Relaxed structures: amorphous SiO2/HfO2 with an oxide layer of 50% Ta and 50% Tm

Each slab has the added oxide between SiO2 below and HfO2 above. Learned potentials melted, quenched and relaxed it. DFT then relaxed only its middle, for up to 12 steps.

A slab (Hf24O112Si24Ta4Tm4), relaxed in r2SCAN:
168
Lattice="10.5 0 0 0 10.5 0 0 0 30" pbc="T T F"
O 7.487 4.775 5.485
O 4.785 4.361 5.594
O 6.222 2.207 5.757
O 9.976 4.324 5.918
O 2.153 3.563 5.954
Si 6.265 3.812 6.043
O 9.567 6.902 5.95
O 0.274 1.742 6.244
Si 8.825 5.439 6.248
O 1.538 8.068 6.17
O 9.984 9.557 6.339
O 6.051 10.086 6.317
O 8.296 1.01 6.411
Si 0.625 3.317 6.488
Si 3.409 4.463 6.477
O 2.889 5.972 6.499
O 4.306 8.141 6.574
Si 6.728 1.001 6.741
Si 10.488 8.053 6.688
Si 9.77 0.587 6.832
Si 2.859 7.511 6.939
Si 5.507 8.925 7.32
O 6.395 3.799 7.664
O 8.242 5.737 7.734
O 6.797 7.999 7.758
O 0.604 3.731 8.043
O 3.838 4.085 8.011
O 0.049 7.833 8.34
O 9.853 0.628 8.438
O 6.477 1.127 8.369
O 2.609 7.785 8.522
Si 7.15 6.618 8.551
O 4.895 9.647 8.639
Si 5.287 4.387 8.673
O 5.663 5.964 8.739
Si 1.286 8.405 9.211
O 1.494 10.012 9.204
Si 5.761 0.16 9.568
Si 0.489 0.706 9.603
Si 1.014 3.59 9.57
O 1.419 2.029 9.692
O 7.935 6.725 9.934
O 5.391 3.816 10.172
O 2.14 4.608 10.173
O 10.146 3.909 10.375
O 6.883 9.866 10.479
O 4.705 0.708 10.717
O 0.947 8.039 10.725
O 10.289 0.569 11.05
Si 7.839 6.43 11.503
Si 5.487 4.386 11.694
Si 2.39 5.148 11.7
O 6.356 5.764 11.711
O 2.71 6.718 11.845
O 3.008 9.405 11.782
Si 3.667 0.369 11.961
Si 10.004 4.145 11.964
O 8.111 7.951 12.047
Si 1.935 8.16 12.014
Si 7.374 9.413 11.975
O 8.921 5.367 12.149
O 3.841 4.477 12.2
O 2.807 1.674 12.375
Si 9.66 1.035 12.469
O 9.529 2.685 12.549
O 1.021 4.62 12.495
O 8.293 0.119 12.575
O 5.986 3.304 12.741
O 6.176 9.131 13.021
O 1.1 8.361 13.324
O 4.49 0.377 13.473
Tm 4.221 2.671 13.653
O 10.498 0.575 13.768
O 5.876 6.43 14.213
Si 5.306 9.667 14.266
O 2.82 5.949 14.405
O 8.682 7.269 14.732
Tm 10.133 8.889 14.716
O 4.338 8.517 14.885
Tm 1.241 1.662 15.139
O 0.217 3.591 15.216
Ta 7.385 6.144 15.252
Ta 4.236 6.556 15.307
O 7.953 4.372 15.413
O 6.173 10.355 15.436
O 3.224 2.396 15.537
O 4.736 4.717 15.838
Tm 1.376 5.304 15.931
O 0.694 7.358 15.937
O 8.754 9.967 16.231
O 1.018 10.11 16.195
Hf 9.256 3.573 16.641
O 6.711 6.696 16.897
O 3.279 6.808 16.993
Ta 6.851 0.46 17.143
O 5.741 2.014 17.103
Hf 4.217 3.308 17.126
O 8.408 1.844 17.154
O 0.45 2.07 17.17
Hf 1.73 8.444 17.207
O 10.244 5.196 17.321
Hf 9.934 0.229 17.589
O 2.224 3.969 17.57
O 5.702 10.043 18.259
O 8.197 4.671 18.516
O 0.181 8.911 18.489
O 5.065 4.752 18.559
O 3.067 9.086 18.552
O 8.245 10.465 18.698
Ta 1.467 2.557 18.807
Hf 6.667 6.095 18.844
O 1.411 6.781 18.828
O 1.373 0.722 19.023
Hf 9.988 6.277 18.959
O 3.511 2.585 19.207
Hf 3.367 6.521 19.325
O 5.275 7.415 19.4
O 8.289 7.412 19.352
O 10.327 2.952 19.622
Hf 4.754 9.323 20.016
O 6.721 2.584 20.137
Hf 8.392 9.253 20.235
Hf 1.646 9.448 20.195
Hf 4.972 3.576 20.288
Hf 8.385 3.642 20.27
O 3.439 5.064 20.642
O 9.874 5.323 20.62
O 3.258 0.024 20.744
O 6.715 5.093 20.672
O 3.075 7.922 20.666
O 6.613 9.958 20.743
O 10.171 10.06 20.75
O 4.931 3.869 22.349
O 8.426 3.872 22.348
O 4.927 9.121 22.348
O 1.429 3.873 22.351
O 1.433 9.123 22.355
O 8.428 9.12 22.351
O 4.927 1.149 22.547
O 8.428 1.147 22.545
O 1.429 1.15 22.547
O 1.429 6.401 22.545
O 4.929 6.398 22.543
O 8.429 6.399 22.545
Hf 3.178 0.035 22.836
Hf 6.676 0.036 22.833
Hf 10.178 0.037 22.836
Hf 3.179 5.286 22.831
Hf 6.678 5.286 22.832
Hf 10.178 5.288 22.832
Hf 1.429 2.623 23.935
Hf 4.928 2.623 23.936
Hf 8.427 2.624 23.933
Hf 1.431 7.872 23.937
Hf 4.929 7.873 23.933
Hf 8.429 7.873 23.936
O 3.18 3.918 24.307
O 6.678 3.92 24.309
O 10.175 3.92 24.306
O 3.182 9.168 24.313
O 6.676 9.169 24.308
O 10.178 9.168 24.311
O 3.176 1.476 24.362
O 6.679 1.478 24.358
O 10.178 1.478 24.36
O 3.18 6.725 24.358
O 6.679 6.727 24.357
O 10.18 6.727 24.359

A slab (Hf24O112Si24Ta4Tm4), relaxed in r2SCAN:
168
Lattice="10.5 0 0 0 10.5 0 0 0 30" pbc="T T F"
O 8.751 1.072 5.447
O 0.899 1.515 5.564
O 9.747 3.645 5.655
O 7.981 8.925 5.725
O 6.188 0.344 5.925
O 9.071 6.394 5.931
O 3.649 1.097 5.979
Si 9.928 2.061 6.035
Si 7.746 10.481 6.165
O 7.373 4.471 6.304
Si 8.949 4.845 6.436
Si 2.13 1.106 6.563
Si 8.864 7.868 6.606
O 10.311 8.581 6.685
Si 5.07 1.144 6.777
O 5.533 2.681 6.944
O 1.906 10.106 7.139
Si 6.373 3.944 7.454
O 9.815 1.931 7.664
O 2.064 2.247 7.696
O 8.029 0.079 7.77
O 5.334 5.141 7.795
Si 0.784 9.171 7.822
O 9.45 4.824 7.994
O 8.181 7.773 8.091
O 4.922 0.519 8.278
O 1.421 7.861 8.508
Si 9.256 0.728 8.603
O 7.304 3.575 8.748
O 10.433 10.126 8.835
O 3.167 4.187 8.944
Si 4.35 5.271 9.064
O 3.718 6.763 9.143
Si 2.384 2.801 9.159
Si 8.455 4.613 9.282
Si 7.556 7.527 9.531
O 6.005 7.963 9.459
Si 2.417 7.543 9.698
O 7.695 5.941 9.782
Si 4.731 0.943 9.886
O 3.265 1.652 9.91
O 8.782 1.274 10.028
O 1.089 3.09 10.037
O 3.208 8.86 10.157
Si 4.819 8.541 10.417
O 5.101 5.092 10.508
O 9.277 4.13 10.557
O 8.4 8.319 10.643
O 5.224 10.075 10.578
O 1.657 6.732 10.86
O 5.525 1.911 10.966
Si 0.108 3.534 11.226
Si 9.004 1.2 11.64
O 4.807 7.508 11.666
Si 4.888 5.881 11.907
O 10.166 2.245 12.08
Si 8.902 8.724 12.132
O 9.463 10.236 12.058
O 0.817 4.63 12.184
Si 1.783 5.908 12.238
O 7.651 1.563 12.403
Si 6.045 1.491 12.468
O 3.337 5.483 12.451
O 10.256 7.94 12.587
O 5.528 0.009 12.99
O 7.771 8.479 13.218
O 5.643 5.688 13.272
O 1.617 6.739 13.646
O 5.623 2.464 13.688
Si 0.201 7.496 14.088
Si 5.009 9.87 14.372
O 4.109 8.544 14.529
Tm 3.986 6.441 14.564
O 9.57 6.621 14.764
O 4.116 0.538 15.119
Tm 7.767 7.614 15.071
O 0.481 8.744 15.153
O 6.321 9.644 15.366
Hf 5.295 2.277 15.614
O 5.989 6.43 15.69
O 3.897 3.515 15.92
O 2.533 5.806 16.069
O 6.62 3.613 16.475
O 8.644 9.055 16.622
O 1.216 0.322 16.918
Tm 3.298 10.018 16.882
Ta 0.115 9.305 16.96
Ta 6.495 5.336 17.088
O 7.98 1.1 17.241
Ta 2.719 4.363 17.188
O 5.182 1.05 17.334
O 1.246 3.304 17.302
O 8.155 6.207 17.255
Hf 6.862 9.966 17.265
O 1.697 8.324 17.481
O 4.898 8.681 17.6
O 4.709 5.763 17.866
O 10.063 8.25 18.727
O 3.501 3.047 18.758
O 6.98 8.312 18.815
O 10.066 0.277 18.887
Tm 1.284 1.794 18.875
O 2.44 5.369 18.869
O 3.19 0.296 18.996
Ta 5.084 7.395 18.964
Hf 8.357 1.575 19.082
O 10.256 5.764 19.141
Hf 1.369 7.096 19.149
O 6.613 0.287 19.241
O 6.656 5.861 19.18
Hf 8.539 6.84 19.232
Hf 4.927 1.675 19.388
O 6.803 2.915 19.399
O 3.288 7.811 19.437
O 9.743 2.928 19.463
Hf 3.131 4.341 20.537
O 1.513 3.177 20.615
Hf 10.38 4.417 20.624
Hf 3.132 9.572 20.629
Hf 10.204 9.636 20.567
Hf 6.405 4.45 20.667
O 1.311 8.418 20.688
O 5.164 8.432 20.684
Hf 6.88 9.449 20.694
O 8.552 8.289 20.822
O 4.815 3.16 20.894
O 1.399 0.386 21.019
O 8.455 0.483 21.025
O 8.405 5.398 20.965
O 4.814 5.718 20.968
O 4.788 0.452 21.07
O 1.467 5.737 21.109
O 3.151 4.535 22.717
O 6.653 4.536 22.715
O 10.159 4.542 22.72
O 3.153 9.787 22.713
O 6.657 9.785 22.713
O 10.152 9.791 22.715
O 3.154 1.812 22.91
O 6.656 1.812 22.909
O 10.155 1.819 22.906
O 3.154 7.061 22.912
O 6.656 7.062 22.91
O 10.156 7.068 22.909
Hf 1.402 0.701 23.195
Hf 4.904 0.699 23.197
Hf 8.406 0.7 23.199
Hf 1.404 5.949 23.204
Hf 4.904 5.948 23.201
Hf 8.406 5.951 23.199
Hf 3.154 3.284 24.301
Hf 6.655 3.284 24.299
Hf 10.155 3.285 24.301
Hf 3.155 8.535 24.297
Hf 6.656 8.535 24.298
Hf 10.156 8.538 24.299
O 1.403 2.136 24.724
O 4.905 2.136 24.723
O 8.407 2.136 24.727
O 1.405 4.579 24.68
O 4.903 4.577 24.673
O 8.402 4.577 24.671
O 1.405 7.389 24.727
O 4.905 7.387 24.724
O 8.406 7.386 24.726
O 1.403 9.83 24.668
O 4.904 9.828 24.67
O 8.403 9.828 24.674

A slab (Hf24O112Si24Ta4Tm4), relaxed in r2SCAN:
168
Lattice="10.5 0 0 0 10.5 0 0 0 30" pbc="T T F"
O 8.5 3.417 5.168
O 6.526 1.433 5.686
Si 7.221 2.867 6.087
O 3.839 0.305 6.256
O 5.876 3.805 6.3
Si 9.366 3.855 6.557
Si 5.399 0.698 6.652
O 9.153 5.465 6.709
O 0.466 3.497 6.777
O 6.089 9.77 6.92
O 1.533 9.385 7.107
Si 2.679 0.043 7.403
O 8.234 2.994 7.439
O 3.312 3.668 7.4
O 7.688 7.738 7.498
O 1.906 1.447 7.635
Si 4.943 3.433 7.611
Si 1.785 3.06 7.702
O 5.182 1.82 7.843
Si 8.811 6.591 7.83
O 10.291 7.312 8.023
Si 6.584 8.789 8.087
Si 1.046 8.331 8.286
O 2.461 7.602 8.729
O 5.242 8.067 8.71
O 3.459 9.999 8.749
O 5.672 4.279 8.79
O 8.081 5.749 9.028
O 7.314 9.8 9.136
O 1.367 3.552 9.198
Si 3.756 8.474 9.281
O 0.505 9.265 9.5
Si 6.709 5.124 9.721
Si 7.929 9.668 10.641
Si 1.372 3.067 10.74
O 7.474 4.076 10.674
O 5.755 6.116 10.69
O 8.952 8.414 10.782
O 3.937 8.201 10.85
Si 0.086 8.494 10.936
O 8.671 0.539 11.087
O 2.858 2.513 11.061
O 0.737 6.98 11.063
O 0.278 1.96 11.175
O 3.157 5.787 11.362
Si 4.45 6.763 11.445
O 4.835 0.829 11.606
O 0.96 4.391 11.559
O 6.674 9.421 11.633
Si 1.592 5.839 11.834
Si 9.519 1.497 12.07
Si 3.546 1.61 12.222
Si 7.792 4.126 12.227
O 0.514 9.236 12.268
Si 5.902 0.02 12.541
O 8.662 2.807 12.584
O 6.337 4.046 12.917
O 8.497 5.445 12.852
O 2.468 0.725 12.97
O 4.62 7.172 13.025
O 6.91 0.906 13.388
O 4.16 2.565 13.377
O 1.551 5.953 13.459
O 9.849 0.91 13.575
O 4.994 9.734 13.625
Si 5.285 3.491 13.968
Si 4.283 8.401 14.032
Tm 1.131 10.153 13.967
O 4.439 4.763 14.54
O 2.782 8.735 14.631
Tm 8.15 1.638 14.824
Hf 8.588 5.809 14.778
Si 1.597 5.484 15
O 6.209 2.825 15.159
O 9.065 3.756 15.238
O 1.916 3.892 15.338
O 8.756 7.644 15.333
O 6.698 5.742 15.547
O 4.867 7.864 15.478
O 0.162 5.884 15.657
O 2.745 6.333 15.782
Ta 4.902 5.942 15.912
O 1.205 1.089 16.405
O 3.938 2.217 16.515
O 7.781 0.195 16.638
Ta 3.083 8.323 16.7
Ta 2.165 2.641 16.757
O 1.134 8.713 16.815
Si 9.171 3.781 16.862
Tm 9.884 7.452 17.02
O 4.044 9.868 16.969
Hf 5.807 2.78 17.12
O 7.967 2.739 17.233
O 4.745 4.561 17.226
O 0.246 3.582 17.366
O 8.662 5.275 17.38
O 4.097 6.971 17.673
Ta 7.784 0.001 18.426
O 5.892 1.207 18.435
Tm 0.953 10.427 18.359
O 2.508 3.636 18.564
O 9.032 8.878 18.55
O 9.527 0.874 18.715
O 2.699 1.127 18.651
O 2.684 8.929 18.792
O 6.228 9.242 18.903
O 6.134 3.75 18.974
O 6.184 6.258 18.965
Hf 4.351 10.314 18.972
Hf 0.77 4.745 19.105
Hf 4.31 5.28 19.178
O 10.203 6.487 19.154
Hf 7.786 5.037 19.347
O 9.47 3.779 19.419
O 2.328 6.054 19.474
O 7.661 1.181 20.257
O 0.853 1.268 20.446
Hf 9.505 2.09 20.429
Hf 2.589 2.347 20.359
Hf 2.708 7.776 20.437
Hf 6.182 7.773 20.366
Hf 9.457 7.947 20.397
Hf 6.035 2.374 20.457
O 4.338 1.239 20.567
O 7.959 6.552 20.637
O 4.442 6.646 20.674
O 4.24 3.832 20.765
O 0.822 8.739 20.789
O 4.346 9.107 20.776
O 1.059 3.869 20.861
O 7.84 9.059 20.937
O 7.624 3.746 20.973
O 2.573 2.607 22.529
O 6.07 2.611 22.532
O 9.576 2.615 22.527
O 2.575 7.859 22.52
O 6.074 7.862 22.524
O 9.574 7.864 22.528
O 2.574 5.133 22.716
O 6.076 5.137 22.719
O 9.573 5.141 22.726
O 2.576 10.386 22.723
O 6.077 10.39 22.717
O 9.576 10.391 22.715
Hf 0.821 4.022 23.011
Hf 4.324 4.018 23.01
Hf 7.825 4.025 23.013
Hf 0.825 9.273 23.006
Hf 4.326 9.272 23.007
Hf 7.826 9.274 23.007
Hf 2.575 1.356 24.113
Hf 6.076 1.356 24.113
Hf 9.576 1.358 24.109
Hf 2.576 6.606 24.104
Hf 6.076 6.609 24.108
Hf 9.575 6.612 24.113
O 0.824 0.208 24.535
O 4.328 0.209 24.534
O 7.826 0.208 24.535
O 0.821 2.65 24.485
O 7.827 2.65 24.483
O 4.321 2.651 24.489
O 0.827 5.46 24.537
O 4.325 5.46 24.53
O 7.823 5.461 24.541
O 0.827 7.901 24.479
O 4.324 7.901 24.478
O 7.824 7.903 24.481

A slab (Hf24O112Si24Ta4Tm4), relaxed in r2SCAN:
168
Lattice="10.5 0 0 0 10.5 0 0 0 29" pbc="T T F"
O 1.021 2.878 5.046
O 8.848 3.365 5.026
O 9.662 0.844 5.176
O 3.728 3.622 5.211
O 1.872 5.429 5.232
O 8.934 8.699 5.173
O 8.555 5.945 5.255
O 5.6 1.878 5.514
O 6.349 4.383 5.507
Si 10.038 2.383 5.566
Si 2.183 3.877 5.641
Si 7.954 4.515 5.772
O 3.03 7.819 5.86
Si 8.817 10.15 5.908
Si 5.149 3.364 5.959
Si 9.135 7.288 5.974
O 4.617 9.996 6.028
O 7.244 10.468 6.025
Si 1.817 6.752 6.188
O 0.26 7.228 6.152
Si 5.798 0.552 6.404
Si 4.233 8.568 6.695
O 5.679 7.827 6.89
O 10.024 2.492 7.193
O 2.139 3.711 7.262
O 8.223 7.359 7.333
O 8.171 4.303 7.387
O 9.385 9.998 7.409
O 4.959 3.397 7.587
O 2.187 6.271 7.699
O 5.723 0.973 7.986
Si 9.48 3.697 8.135
Si 6.803 7.678 8.059
O 0.044 4.913 8.238
O 3.749 8.803 8.209
O 1.15 9.013 8.206
Si 1.66 4.864 8.294
O 6.259 6.008 8.36
Si 5.454 4.672 8.559
Si 10.202 9.527 8.69
O 3.176 0.463 9.148
Si 2.548 9.443 9.06
O 6.816 8.671 9.233
O 0.033 0.476 9.464
Si 4.794 0.774 9.45
O 9.168 2.924 9.51
O 9.305 8.687 9.724
O 8.019 0.527 9.796
O 2.062 4.497 9.776
O 4.896 4.66 10.011
Si 9.363 1.408 10.135
O 4.822 2.2 10.232
Si 7.908 9.453 10.181
O 2.397 8.699 10.467
O 5.348 10.207 10.505
Si 4.725 3.484 11.197
Si 2.05 4.736 11.389
O 2.443 6.274 11.601
O 9.515 1.594 11.7
O 7.538 9.217 11.685
Si 2.815 7.835 11.779
O 3.27 3.761 11.873
O 0.589 4.481 12.036
O 4.446 7.909 11.954
O 5.945 3.713 12.175
Ta 5.668 9.311 12.335
O 1.301 0.924 12.797
O 8.421 4.436 12.887
O 4.633 0.069 13.123
Si 10.305 1.327 13.121
O 2.049 8.4 13.052
Si 9.994 4.284 13.263
Si 6.945 3.895 13.495
O 10.225 2.814 13.883
O 6.532 8.65 13.907
Tm 2.687 0.024 14.009
O 7.076 2.438 14.144
O 9.517 0.419 14.159
O 9.456 8.075 14.44
O 6.343 5.04 14.466
O 10.41 5.348 14.455
Tm 0.981 7.542 14.783
Ta 7.851 8.188 15.325
O 3.083 1.509 15.445
Tm 8.346 1.552 15.507
O 2.496 8.953 15.531
O 4.773 3.475 15.997
O 3.608 6.505 16.036
O 6.066 7.349 16.01
O 5.134 10.304 15.981
Hf 5.337 5.368 16.195
Hf 4.363 8.483 16.185
O 8.676 3.607 16.289
O 7.961 9.813 16.272
Ta 4.668 1.637 16.368
Ta 10.076 4.959 16.415
O 8.484 6.709 16.491
O 0.864 6.51 16.697
O 0.895 3.801 16.841
O 6.679 1.802 17.138
O 6.61 5.071 17.881
Hf 2.508 6.659 18.035
O 8.97 1.451 18.142
O 3.878 1.665 18.093
O 3.98 5.053 18.121
O 3.938 8.265 18.087
Hf 7.712 3.248 18.247
O 9.229 5.01 18.278
Tm 2.47 3.392 18.37
O 6.608 8.446 18.427
O 9.122 8.551 18.378
Hf 7.786 10.149 18.369
Hf 7.896 6.814 18.564
O 1.59 5.247 19.118
O 1.448 7.819 19.163
O 6.258 0.135 19.532
O 6.176 3.132 19.59
O 0.858 10.459 19.554
O 0.879 2.957 19.698
Hf 10.146 1.418 19.826
Hf 5.145 4.99 19.786
Hf 5.03 8.438 19.806
Hf 10.453 8.719 19.85
Hf 4.848 1.448 19.891
Hf 10.371 4.786 19.921
O 6.393 6.579 19.999
O 8.858 3.265 20.198
O 3.846 6.739 20.246
O 9.223 6.668 20.233
O 3.708 3.273 20.295
O 3.879 10.166 20.348
O 8.831 10.274 20.286
O 10.145 1.476 21.934
O 10.145 4.971 21.938
O 10.146 8.476 21.936
O 4.898 1.478 21.953
O 4.896 4.977 21.953
O 4.898 8.472 21.952
O 2.369 1.474 22.141
O 7.616 1.472 22.137
O 2.371 4.971 22.143
O 7.616 4.973 22.131
O 2.372 8.476 22.142
O 7.617 8.472 22.128
Hf 3.487 3.222 22.439
Hf 8.734 3.223 22.416
Hf 3.488 6.724 22.436
Hf 8.736 6.722 22.416
Hf 3.486 10.225 22.435
Hf 8.734 10.222 22.415
Hf 0.893 1.472 23.524
Hf 6.152 1.471 23.535
Hf 0.897 4.97 23.526
Hf 6.153 4.972 23.532
Hf 0.897 8.473 23.523
Hf 6.154 8.47 23.53
O 4.858 3.226 23.912
O 7.301 3.223 23.948
O 10.103 3.222 23.891
O 4.857 6.724 23.912
O 7.301 6.722 23.947
O 10.104 6.723 23.89
O 4.857 10.225 23.907
O 7.3 10.216 23.949
O 10.101 10.228 23.889
O 2.045 3.22 23.96
O 2.043 6.722 23.952
O 2.042 10.223 23.956

A slab (Hf24O112Si24Ta4Tm4), relaxed in r2SCAN:
168
Lattice="10.5 0 0 0 10.5 0 0 0 30" pbc="T T F"
O 0.058 4.29 5.468
O 0.013 8.662 5.46
O 8.322 10.027 5.539
O 9.067 2.102 5.577
O 1.52 6.485 5.711
O 8.272 7.332 5.734
O 2.605 4.09 5.833
O 2.578 8.879 5.8
O 6.614 1.457 5.858
O 8.034 4.657 5.931
Si 9.26 3.594 6.137
Si 9.034 8.709 6.11
Si 8.101 0.973 6.213
Si 1.323 4.971 6.208
Si 1.286 8.006 6.189
O 4.821 10.1 6.223
O 4.25 2.17 6.317
O 4.728 7.453 6.354
Si 5.319 1.043 6.713
Si 3.852 3.66 6.746
O 4.949 4.838 6.656
Si 8.076 6.075 6.737
Si 3.943 8.838 6.65
Si 5.199 6.271 7.36
O 6.773 6.34 7.621
O 9.126 8.83 7.734
O 8.233 0.871 7.836
O 9.481 3.463 7.754
O 1.112 4.947 7.836
O 9.29 6.03 7.819
O 1.049 8.034 7.801
O 3.565 8.89 8.229
O 5.707 0.946 8.304
O 3.523 3.583 8.306
Si 10.117 4.784 8.458
Si 10.39 8.672 8.737
O 4.507 6.543 8.808
O 0.158 10.293 8.792
Si 7.152 0.854 9.055
O 1.491 1.993 9.083
Si 3.969 7.934 9.471
Si 2.8 2.885 9.557
O 7.293 9.901 9.773
Si 0.661 0.836 9.879
O 10.09 4.887 10.044
O 7.414 1.998 10.136
O 0.098 8.168 10.268
O 3.787 1.878 10.409
O 2.683 7.856 10.44
O 2.353 4.091 10.53
O 5.085 8.597 10.452
O 9.953 1.505 10.758
Si 6.606 8.946 10.873
O 1.551 10.362 10.868
Si 1.449 8.725 11.047
O 7.429 7.619 11.223
Si 8.536 2.082 11.304
Si 9.791 4.712 11.626
O 8.616 3.615 11.736
Si 3.816 1.8 12.043
Si 2.143 4.038 12.151
O 5.84 5.737 12.325
O 6.576 9.773 12.284
O 0.577 4.269 12.443
O 9.194 5.989 12.388
O 2.411 2.459 12.541
O 7.98 1.343 12.639
O 1.599 8.562 12.646
O 5.027 2.705 12.676
O 4.078 0.361 12.767
Ta 7.4 6.492 12.801
O 9.293 9.542 12.807
O 3.076 5.041 12.926
Si 7.928 10.273 13.119
Tm 3.656 8.863 13.585
Tm 4.883 4.587 13.854
O 7.108 7.774 14.103
Hf 0.391 9.689 14.07
Tm 5.661 1.246 14.176
O 7.187 5.039 14.516
O 7.34 10.406 14.62
O 10.479 0.926 14.813
O 2.299 9.658 14.869
O 4.511 7.566 15.132
O 10.334 8.373 15.298
O 5.126 2.877 15.4
O 4.875 10.144 15.414
O 2.513 1.93 15.601
O 3.666 5.011 15.707
Hf 6.397 8.721 15.685
O 9.513 3.413 15.793
Ta 8.278 4.744 16.059
O 9.132 6.358 16.221
Hf 0.489 2.069 16.334
Ta 3.604 3.247 16.549
Si 9.493 7.926 16.587
Hf 3.071 10.394 16.558
O 8.117 8.756 16.687
Hf 3.969 6.705 16.958
O 1.284 0.404 17.288
O 1.722 3.541 17.336
O 5.863 7.613 17.355
O 4.059 1.442 17.666
O 7.385 4.519 17.654
O 3.194 8.686 17.662
O 10.408 7.972 17.895
O 4.309 4.321 17.999
O 2.248 6.254 17.978
O 9.901 1.968 18.309
O 6.902 1.161 18.424
O 9.931 4.816 18.657
Hf 1.311 4.734 19.031
O 4.389 6.908 19.178
O 8.179 7.139 19.249
O 9.244 10.064 19.24
Tm 1.284 0.897 19.318
Ta 8.46 1.281 19.338
Hf 4.974 0.984 19.433
Hf 6.249 7.747 19.374
Hf 2.502 7.721 19.549
Hf 8.226 4.972 19.561
Hf 9.833 8.218 19.767
Hf 4.572 4.832 19.86
O 1.86 2.935 19.992
O 6.35 5.732 19.996
O 6.094 9.693 20.006
O 3.234 0.339 20.116
O 1.188 9.28 20.069
O 5.208 2.774 20.187
O 0.755 6.699 20.175
O 7.899 3.051 20.336
O 2.765 5.474 20.531
O 8.333 0.643 21.28
O 0.505 0.993 21.423
O 3.338 8.358 21.407
O 0.286 4.312 21.616
O 8.503 5.343 21.642
O 8.675 8.174 21.698
O 5.086 4.557 21.759
O 5.99 7.932 21.84
Hf 1.593 2.726 22.004
Hf 6.578 3.039 22.025
Hf 1.879 9.881 22.04
Hf 7.02 9.777 22.107
O 5.883 1.117 22.18
Hf 1.485 5.988 22.262
O 1.027 7.957 22.376
O 2.906 1.277 22.531
Hf 7.157 6.461 22.787
Hf 9.577 0.962 22.95
O 2.522 4.183 23.01
O 8.211 2.457 23.072
Hf 9.366 4.27 23.167
Hf 4.365 8.097 23.243
Hf 9.75 8.241 23.409
O 7.088 4.533 23.474
O 3.069 6.511 23.469
Hf 4.492 0.868 23.613
O 0.173 2.651 23.593
Hf 4.376 4.77 23.573
O 8.4 9.919 23.616
O 0.398 10.013 23.56
O 10.449 5.93 23.653
O 5.684 9.678 23.733
O 3.17 9.659 23.773
O 5.454 6.483 24.006
O 4.823 2.818 24.088
O 8.216 7.219 24.18
